Relaxed point defects in Al2GaSe3 (P-3c1)

Each is one defect in a periodic cell, named by the atoms that it adds and removes. Nearby atoms may have rearranged, and its site needn't be the most stable one. Unless it was free, the lattice is the bulk crystal's, which may come from another functional.

One Se vacancy (Al24Ga12Se35), relaxed in r2SCAN+D4:
71
Lattice="-9.7509 -5.6297 0 19.5017 0 0 9.7509 5.6297 16.3954" pbc="T T T"
Se 8.686 0.017 1.636
Se 15.161 0.028 1.639
Se -4.418 -3.8 1.721
Se 8.718 -3.827 1.728
Se 2.155 -3.639 1.737
Se 11.954 -2.004 1.74
Se -1.008 -1.847 1.732
Se 5.331 -1.838 1.725
Al 9.755 -1.877 2.7
Al 16.232 -1.872 2.691
Al 3.088 -1.557 2.747
Al 0.233 -0.011 2.842
Al 6.527 -0.002 2.785
Al 12.997 0.007 2.773
Ga -6.654 -4.108 2.945
Ga -0.001 -3.771 2.943
Ga 6.465 -3.756 2.926
Ga 16.241 -1.865 5.181
Ga 3.211 -1.803 5.246
Ga 9.734 -1.849 5.193
Al 6.533 -0.003 5.347
Al 13.003 0.007 5.33
Al 6.489 -3.754 5.424
Al 0.086 -0.001 5.421
Al 9.743 1.855 5.436
Al 3.213 1.804 5.469
Se -1.109 -1.866 6.442
Se 11.899 -1.877 6.429
Se 5.431 1.89 6.436
Se 18.434 1.892 6.441
Se 5.396 -1.862 6.457
Se 8.676 -0.025 6.518
Se 15.166 -0.023 6.464
Se 11.937 1.896 6.455
Se 2.173 -0.025 6.661
Se 1.065 -1.896 9.912
Se 7.571 -1.89 9.913
Se 14.068 -1.893 9.902
Se 4.337 0.026 9.913
Se 10.831 0.026 9.912
Se 17.334 0.025 9.903
Se 7.612 1.866 9.912
Se 14.111 1.871 9.904
Se 20.61 1.873 9.911
Al 6.503 3.754 10.937
Al 13.004 3.754 10.942
Al 0.003 0.001 11.025
Al 6.505 0 11.038
Al 13.006 0.001 11.023
Al 19.506 3.755 10.952
Ga 3.254 1.878 11.177
Ga 9.754 1.877 11.187
Ga 16.255 1.877 11.174
Ga 6.504 3.753 13.434
Ga 13.004 3.755 13.439
Ga 19.506 3.755 13.452
Al 0.004 0.001 13.587
Al 6.503 0 13.604
Al 13.006 0.001 13.585
Al 3.253 1.878 13.674
Al 9.755 1.878 13.688
Al 16.254 1.876 13.671
Se 4.325 -0.023 14.717
Se 10.84 -0.023 14.716
Se 17.333 -0.025 14.703
Se 7.566 1.898 14.715
Se 14.069 1.894 14.704
Se 20.573 1.887 14.715
Se 10.864 3.769 14.715
Se 17.36 3.757 14.717
Se 23.863 3.763 14.703
